Relaxed structures: Fm-3m Al(111) on I-42d CuAlS2(101)

18 cells of Al(111) on 4 of CuAlS2(101), with [1-21] along [1-3-1]; the film is strained by +1.5% and −1.3% in the plane and +0.1% along its normal. The learned potential PET-MAD placed the film on the substrate, for up to three pairs of terminations. DFT then relaxed up to 6 Å on each side of the interface, with the rest of the substrate held and the rest of the film rigid, and the same atoms of each slab alone.

The interface (Al140Cu32S64), relaxed in r2SCAN+rVV10:
236
Lattice="7.9158 5.8518 0 -5.2772 11.7037 0 0 0 44.8" pbc="T T F"
S 1.328 1.626 6.824
S -1.311 7.478 6.824
S 3.966 7.478 6.824
S 1.328 13.33 6.824
S 1.307 5.178 7.756
S 6.584 5.178 7.756
S -1.332 11.03 7.756
S 3.946 11.03 7.756
Al 2.225 3.203 7.982
Al -0.414 9.055 7.982
Al 4.864 9.055 7.982
Al 2.225 14.907 7.982
Al 0.011 0.973 8.462
Al -2.627 6.825 8.462
Al 2.65 6.825 8.462
Al 0.011 12.676 8.462
S -1.227 2.791 9.165
S -3.866 8.643 9.165
S 1.412 8.643 9.165
S -1.227 14.494 9.165
Cu 0.157 4.574 9.625
Cu 5.434 4.574 9.625
Cu -2.482 10.426 9.625
Cu 2.795 10.426 9.625
S -1.348 6.269 10.279
S 3.929 6.269 10.279
S -3.987 12.121 10.279
S 1.29 12.121 10.279
Cu 2.597 2.208 10.828
Cu -0.042 8.059 10.828
Cu 5.235 8.059 10.828
Cu 2.597 13.911 10.828
S 1.332 4.004 11.505
S -1.307 9.855 11.505
S 3.971 9.855 11.505
S 1.332 15.707 11.505
Al 2.639 5.755 12.053
Al 0 11.607 12.053
Al 5.277 11.607 12.053
Al 2.639 17.459 12.053
S 1.354 7.515 12.641
S 6.631 7.515 12.641
S -1.284 13.367 12.641
S 3.993 13.367 12.641
Al 0 3.424 13.23
Al -2.639 9.276 13.23
Al 2.639 9.276 13.23
Al 0 15.128 13.23
S -1.319 5.169 13.788
S 3.958 5.169 13.788
S -3.958 11.02 13.788
S 1.319 11.02 13.788
Cu 0 6.945 14.408
Cu 5.277 6.945 14.408
Cu -2.639 12.796 14.408
Cu 2.639 12.796 14.408
S 1.285 2.853 14.997
S -1.354 8.705 14.997
S 3.923 8.705 14.997
S 1.285 14.557 14.997
Cu 2.639 4.614 15.585
Cu 0 10.466 15.585
Cu 5.277 10.466 15.585
Cu 2.639 16.317 15.585
S 1.319 6.39 16.205
S 6.597 6.39 16.205
S -1.319 12.242 16.205
S 3.958 12.242 16.205
Al 0 2.283 16.763
Al -2.639 8.134 16.763
Al 2.639 8.134 16.763
Al 0 13.986 16.763
S -1.284 4.043 17.352
S 3.993 4.043 17.352
S -3.923 9.895 17.352
S 1.354 9.895 17.352
Al 0 5.803 17.941
Al 5.277 5.803 17.941
Al -2.639 11.655 17.941
Al 2.639 11.655 17.941
S 1.319 1.696 18.498
S -1.319 7.548 18.498
S 3.958 7.548 18.498
S 1.319 13.4 18.498
Cu 2.639 3.472 19.118
Cu 0 9.324 19.118
Cu 5.277 9.324 19.118
Cu 2.639 15.176 19.118
S 1.292 5.24 19.697
S 6.574 5.239 19.7
S -1.35 11.092 19.701
S 3.935 11.104 19.693
Cu -2.595 6.976 20.34
Cu 2.685 6.954 20.317
Cu 0.045 12.816 20.345
Cu 0.066 1.095 20.359
S -1.264 2.908 20.836
S 1.376 8.767 20.824
S -3.946 8.76 20.882
S -1.297 14.615 20.869
Al 2.636 10.542 21.45
Al 0.019 4.664 21.469
Al 5.305 4.654 21.473
Al -2.631 10.512 21.462
S -1.301 6.374 22.147
S 3.984 6.377 22.111
S -3.94 12.199 22.21
S 1.287 12.2 22.183
Al 0.053 8.138 22.526
Al 5.29 8.175 22.537
Al 2.626 2.325 22.578
Al 2.591 14.001 22.574
S -1.181 9.943 23.114
S 4.099 10.013 23.083
S 1.416 4.153 23.172
S 1.408 15.835 23.18
S 1.413 7.587 24.193
S 6.603 7.621 24.225
S 3.942 13.342 24.231
Cu 3.097 5.775 24.268
S -1.335 13.464 24.296
Cu -2.234 5.739 24.354
Cu -4.372 11.373 24.484
Cu 0.277 11.412 24.465
Cu -0.317 3.79 24.644
Cu 4.96 3.901 24.694
Cu -2.633 9.313 24.734
Cu 2.662 9.451 24.73
Al -2.766 12.523 26.21
Al 4.788 5.869 26.281
Al -0.743 5.356 26.426
Al 0.544 7.927 26.39
Al 6.048 8.542 26.382
Al 2.858 13.165 26.39
Al -1.103 10.235 26.496
Al 1.63 10.639 26.52
Al 4.377 10.779 26.452
Al 2.055 5.614 26.598
Al 7.655 6.318 26.588
Al -2.199 7.645 26.582
Al -3.955 9.998 26.6
Al 0.119 12.868 26.58
Al 1.238 15.398 26.622
Al 0.937 3.05 26.657
Al 3.641 3.362 26.658
Al 3.362 8.19 26.698
Al -1.966 4.378 28.78
Al 3.619 5.042 28.836
Al 0.379 9.559 28.802
Al -4.022 11.529 28.849
Al -1.255 11.838 28.81
Al 4.329 12.502 28.788
Al -0.391 2.087 28.858
Al 2.41 2.365 28.919
Al 0.807 4.681 28.899
Al 6.37 5.321 28.877
Al -0.798 6.969 28.858
Al 1.966 7.304 28.865
Al 4.795 7.598 28.901
Al -2.399 9.241 28.894
Al 3.174 9.895 28.892
Al 1.539 12.163 28.864
Al -0.078 14.423 28.907
Al 2.723 14.725 28.882
Al 1.113 1.448 31.206
Al -0.5 3.724 31.206
Al 2.286 4.049 31.206
Al 5.071 4.374 31.206
Al -2.112 6 31.206
Al 0.673 6.325 31.206
Al 3.458 6.65 31.206
Al 6.243 6.975 31.206
Al -3.725 8.276 31.206
Al -0.939 8.601 31.206
Al 1.846 8.926 31.206
Al 4.631 9.251 31.206
Al -2.552 10.876 31.206
Al 0.233 11.201 31.206
Al 3.019 11.527 31.206
Al -1.379 13.477 31.206
Al 1.406 13.802 31.206
Al 2.579 16.403 31.206
Al -0.206 0.473 33.505
Al 0.966 3.074 33.505
Al 3.751 3.399 33.505
Al -0.646 5.35 33.505
Al 2.139 5.675 33.505
Al 4.924 6 33.505
Al -2.259 7.625 33.505
Al 0.527 7.95 33.505
Al 3.312 8.276 33.505
Al 6.097 8.601 33.505
Al -3.871 9.901 33.505
Al -1.086 10.226 33.505
Al 1.699 10.551 33.505
Al 4.484 10.876 33.505
Al -2.698 12.502 33.505
Al 0.087 12.827 33.505
Al 2.872 13.152 33.505
Al 1.259 15.428 33.505
Al -0.333 2.091 35.8
Al 2.452 2.416 35.8
Al -1.946 4.367 35.8
Al 0.839 4.692 35.8
Al 3.625 5.017 35.8
Al 6.41 5.342 35.8
Al -0.773 6.968 35.8
Al 2.012 7.293 35.8
Al 4.797 7.618 35.8
Al -2.385 9.243 35.8
Al 0.4 9.568 35.8
Al 3.185 9.893 35.8
Al -3.998 11.519 35.8
Al -1.213 11.844 35.8
Al 1.572 12.169 35.8
Al 4.358 12.494 35.8
Al -0.04 14.445 35.8
Al 2.745 14.77 35.8
Al 1.14 1.432 38.118
Al -0.472 3.708 38.118
Al 2.313 4.033 38.118
Al 5.098 4.358 38.118
Al -2.085 5.984 38.118
Al 0.701 6.309 38.118
Al 3.486 6.634 38.118
Al 6.271 6.959 38.118
Al -3.697 8.259 38.118
Al -0.912 8.584 38.118
Al 1.873 8.909 38.118
Al 4.658 9.235 38.118
Al -2.524 10.86 38.118
Al 0.261 11.185 38.118
Al 3.046 11.51 38.118
Al -1.352 13.461 38.118
Al 1.433 13.786 38.118
Al 2.606 16.387 38.118

The strained slab of Fm-3m Al(111) alone (Al108), relaxed in r2SCAN+rVV10:
108
Lattice="7.9158 5.8518 0 -5.2772 11.7037 0 0 0 25.6" pbc="T T F"
Al 0.922 3.066 6.985
Al 3.707 3.391 6.985
Al -0.691 5.342 6.985
Al 2.095 5.667 6.985
Al 4.88 5.992 6.985
Al 7.665 6.317 6.985
Al -2.303 7.617 6.985
Al 0.482 7.943 6.985
Al 3.267 8.268 6.985
Al 6.052 8.593 6.985
Al -3.916 9.893 6.985
Al -1.13 10.218 6.985
Al 1.655 10.543 6.985
Al 4.44 10.868 6.985
Al -2.743 12.494 6.985
Al 0.042 12.819 6.985
Al 2.828 13.144 6.985
Al 1.215 15.42 6.985
Al -0.381 2.089 9.325
Al 2.404 2.414 9.325
Al 0.792 4.69 9.325
Al 3.577 5.015 9.325
Al 6.362 5.34 9.325
Al -0.821 6.966 9.325
Al 1.964 7.291 9.325
Al 4.749 7.616 9.325
Al -2.433 9.241 9.325
Al 0.352 9.566 9.325
Al 3.137 9.892 9.325
Al 5.922 10.217 9.325
Al -4.046 11.517 9.325
Al -1.261 11.842 9.325
Al 1.525 12.167 9.325
Al 4.31 12.492 9.325
Al -0.088 14.443 9.325
Al 2.697 14.768 9.325
Al 1.101 1.44 11.65
Al -0.511 3.715 11.65
Al 2.274 4.04 11.65
Al 5.059 4.365 11.65
Al -2.123 5.991 11.65
Al 0.662 6.316 11.65
Al 3.447 6.641 11.65
Al 6.232 6.966 11.65
Al -0.951 8.592 11.65
Al 1.834 8.917 11.65
Al 4.62 9.242 11.65
Al -2.563 10.867 11.65
Al 0.222 11.193 11.65
Al 3.007 11.518 11.65
Al -1.391 13.468 11.65
Al 1.395 13.793 11.65
Al 4.18 14.118 11.65
Al 2.567 16.394 11.65
Al 0.955 3.065 13.95
Al 3.74 3.39 13.95
Al -0.658 5.341 13.95
Al 2.128 5.666 13.95
Al 4.913 5.991 13.95
Al 7.698 6.316 13.95
Al -2.27 7.616 13.95
Al 0.515 7.941 13.95
Al 3.3 8.267 13.95
Al 6.085 8.592 13.95
Al -3.883 9.892 13.95
Al -1.097 10.217 13.95
Al 1.688 10.542 13.95
Al 4.473 10.867 13.95
Al -2.71 12.493 13.95
Al 0.075 12.818 13.95
Al 2.861 13.143 13.95
Al 1.248 15.419 13.95
Al -0.345 2.082 16.245
Al 2.441 2.407 16.245
Al -1.957 4.358 16.245
Al 0.828 4.683 16.245
Al 3.613 5.008 16.245
Al 6.398 5.333 16.245
Al -0.784 6.959 16.245
Al 2.001 7.284 16.245
Al 4.786 7.609 16.245
Al -2.397 9.234 16.245
Al 0.388 9.559 16.245
Al 3.173 9.884 16.245
Al -4.009 11.51 16.245
Al -1.224 11.835 16.245
Al 1.561 12.16 16.245
Al 4.346 12.485 16.245
Al -0.051 14.436 16.245
Al 2.734 14.761 16.245
Al 1.129 1.423 18.563
Al -0.484 3.699 18.563
Al 2.301 4.024 18.563
Al 5.087 4.349 18.563
Al -2.096 5.974 18.563
Al 0.689 6.3 18.563
Al 3.474 6.625 18.563
Al 6.259 6.95 18.563
Al -3.709 8.25 18.563
Al -0.923 8.575 18.563
Al 1.862 8.9 18.563
Al 4.647 9.226 18.563
Al -2.536 10.851 18.563
Al 0.249 11.176 18.563
Al 3.035 11.501 18.563
Al -1.363 13.452 18.563
Al 1.422 13.777 18.563
Al 2.595 16.378 18.563

The interface (Al140Cu32S64), relaxed in r2SCAN+rVV10:
236
Lattice="7.9158 5.8518 0 -5.2772 11.7037 0 0 0 44.8" pbc="T T F"
S -1.652 3.98 6.631
S 3.625 3.98 6.631
S -4.291 9.832 6.631
S 0.986 9.832 6.631
Cu -0.097 2.683 7.24
Cu -2.736 8.535 7.24
Cu 2.542 8.535 7.24
Cu -0.097 14.387 7.24
Cu -0.326 5.254 7.869
Cu 4.951 5.254 7.869
Cu -2.965 11.106 7.869
Cu 2.312 11.106 7.869
S 1.43 1.525 8.17
S -1.209 7.377 8.17
S 4.068 7.377 8.17
S 1.43 13.229 8.17
Al 2.724 3.387 8.573
Al 0.085 9.239 8.573
Al 5.362 9.239 8.573
Al 2.724 15.091 8.573
S 1.389 5.112 9.287
S 6.666 5.112 9.287
S -1.249 10.964 9.287
S 4.028 10.964 9.287
Al -0.009 1.062 9.868
Al -2.648 6.914 9.868
Al 2.629 6.914 9.868
Al -0.009 12.766 9.868
S 1.308 8.653 10.426
S 6.585 8.653 10.426
S -1.33 14.505 10.426
S 3.947 14.505 10.426
Cu -0.001 4.571 11.03
Cu 5.276 4.571 11.03
Cu -2.64 10.423 11.03
Cu 2.637 10.423 11.03
S -1.354 6.326 11.625
S 3.923 6.326 11.625
S -3.993 12.177 11.625
S 1.285 12.177 11.625
Cu 2.639 2.234 12.213
Cu 0 8.086 12.213
Cu 5.277 8.086 12.213
Cu 2.639 13.938 12.213
S 1.319 4.01 12.833
S -1.319 9.862 12.833
S 3.958 9.862 12.833
S 1.319 15.714 12.833
Al 2.639 5.755 13.391
Al 0 11.607 13.391
Al 5.277 11.607 13.391
Al 2.639 17.459 13.391
S 1.354 7.515 13.98
S 6.631 7.515 13.98
S -1.284 13.367 13.98
S 3.993 13.367 13.98
Al 0 3.424 14.569
Al -2.639 9.276 14.569
Al 2.639 9.276 14.569
Al 0 15.128 14.569
S -1.319 5.169 15.126
S 3.958 5.169 15.126
S -3.958 11.02 15.126
S 1.319 11.02 15.126
Cu 0 6.945 15.746
Cu 5.277 6.945 15.746
Cu -2.639 12.796 15.746
Cu 2.639 12.796 15.746
S 1.285 2.853 16.335
S -1.354 8.705 16.335
S 3.923 8.705 16.335
S 1.285 14.557 16.335
Cu 2.639 4.614 16.924
Cu 0 10.466 16.924
Cu 5.277 10.466 16.924
Cu 2.639 16.317 16.924
S 1.319 6.39 17.544
S 6.597 6.39 17.544
S -1.319 12.242 17.544
S 3.958 12.242 17.544
Al 0 2.283 18.101
Al -2.639 8.134 18.101
Al 2.639 8.134 18.101
Al 0 13.986 18.101
S -1.284 4.043 18.69
S 3.993 4.043 18.69
S -3.923 9.895 18.69
S 1.354 9.895 18.69
Al 0.006 5.804 19.28
Al 5.282 5.806 19.274
Al -2.649 11.666 19.261
Al 2.636 11.661 19.272
S 1.317 1.703 19.846
S -1.319 7.542 19.837
S 3.954 7.537 19.845
S 1.327 13.413 19.835
Cu 2.649 3.467 20.47
Cu 0 9.317 20.462
Cu 5.271 9.314 20.454
Cu 2.665 15.171 20.482
S 1.287 5.231 21.049
S 6.586 5.248 21.022
S -1.361 11.093 21
S 3.912 11.079 21.032
Cu -2.615 6.966 21.637
Cu -0.003 12.845 21.611
Cu 0.046 1.139 21.682
Cu 2.703 6.951 21.685
S 1.326 8.7 22.227
S 6.58 8.74 22.249
S -3.917 8.747 22.259
S -1.311 14.616 22.267
Al 5.232 4.709 22.748
Al -2.72 10.606 22.742
Al 2.504 10.561 22.725
Al -0.102 4.699 22.752
S 1.294 12.299 23.4
S -1.354 6.402 23.455
S 4.014 6.425 23.496
S -3.899 12.354 23.484
Al 0.01 8.132 24.007
Al 2.687 13.966 24.017
Al 2.762 2.353 24.125
Al 5.35 8.175 24.082
S -1.147 10.07 24.242
S 1.5 15.879 24.295
S 1.335 4.137 24.432
S 3.857 9.896 24.421
Al 0.86 3.075 26.615
Al 3.719 3.348 26.64
Al 2.099 5.652 26.63
Al 0.526 7.912 26.598
Al 6.074 8.545 26.62
Al -1.182 10.26 26.56
Al 4.423 10.909 26.564
Al 2.873 13.175 26.605
Al 1.162 15.447 26.572
Al 4.84 5.996 26.735
Al 7.675 6.325 26.749
Al 3.248 8.259 26.717
Al -2.748 12.528 26.675
Al 0.04 12.816 26.723
Al -0.767 5.345 26.81
Al -2.309 7.612 26.764
Al -3.927 9.916 26.791
Al 1.59 10.567 26.83
Al -0.561 3.707 29.047
Al 2.205 4.051 28.973
Al 5.01 4.353 29.036
Al 0.623 6.333 29.04
Al 6.173 6.997 29.03
Al -0.983 8.608 29.008
Al 1.782 8.902 29.044
Al 4.571 9.271 28.97
Al -1.46 13.485 28.995
Al 1.356 13.781 29.023
Al 4.109 14.105 29.025
Al 1.063 1.421 29.058
Al -2.169 5.991 29.081
Al 3.404 6.621 29.058
Al -2.607 10.857 29.059
Al 0.162 11.203 29.074
Al 2.968 11.516 29.052
Al 2.494 16.4 29.054
Al -0.441 2.083 31.379
Al 2.344 2.409 31.379
Al 0.732 4.684 31.379
Al 3.517 5.009 31.379
Al 6.302 5.334 31.379
Al -0.88 6.96 31.379
Al 1.905 7.285 31.379
Al 4.69 7.61 31.379
Al -2.493 9.236 31.379
Al 0.292 9.561 31.379
Al 3.077 9.886 31.379
Al 5.863 10.211 31.379
Al -4.105 11.511 31.379
Al -1.32 11.836 31.379
Al 1.465 12.162 31.379
Al 4.25 12.487 31.379
Al -0.148 14.437 31.379
Al 2.638 14.762 31.379
Al 0.879 3.059 33.679
Al 3.664 3.384 33.679
Al -0.734 5.334 33.679
Al 2.051 5.66 33.679
Al 4.836 5.985 33.679
Al 7.622 6.31 33.679
Al -2.346 7.61 33.679
Al 0.439 7.935 33.679
Al 3.224 8.26 33.679
Al 6.009 8.585 33.679
Al -3.959 9.886 33.679
Al -1.174 10.211 33.679
Al 1.612 10.536 33.679
Al 4.397 10.861 33.679
Al -2.786 12.487 33.679
Al -0.001 12.812 33.679
Al 2.784 13.137 33.679
Al 1.172 15.412 33.679
Al 1.005 1.441 35.974
Al -0.607 3.716 35.974
Al 2.178 4.042 35.974
Al 4.963 4.367 35.974
Al -2.22 5.992 35.974
Al 0.566 6.317 35.974
Al 3.351 6.642 35.974
Al 6.136 6.968 35.974
Al -1.047 8.593 35.974
Al 1.738 8.918 35.974
Al 4.524 9.243 35.974
Al -2.659 10.869 35.974
Al 0.126 11.194 35.974
Al 2.911 11.519 35.974
Al -1.487 13.47 35.974
Al 1.299 13.795 35.974
Al 4.084 14.12 35.974
Al 2.471 16.395 35.974
Al -0.468 2.1 38.292
Al 2.317 2.425 38.292
Al 0.705 4.701 38.292
Al 3.49 5.026 38.292
Al 6.275 5.351 38.292
Al -0.908 6.976 38.292
Al 1.877 7.301 38.292
Al 4.662 7.627 38.292
Al -2.52 9.252 38.292
Al 0.265 9.577 38.292
Al 3.05 9.902 38.292
Al 5.835 10.227 38.292
Al -4.133 11.528 38.292
Al -1.348 11.853 38.292
Al 1.438 12.178 38.292
Al 4.223 12.503 38.292
Al -0.175 14.454 38.292
Al 2.61 14.779 38.292
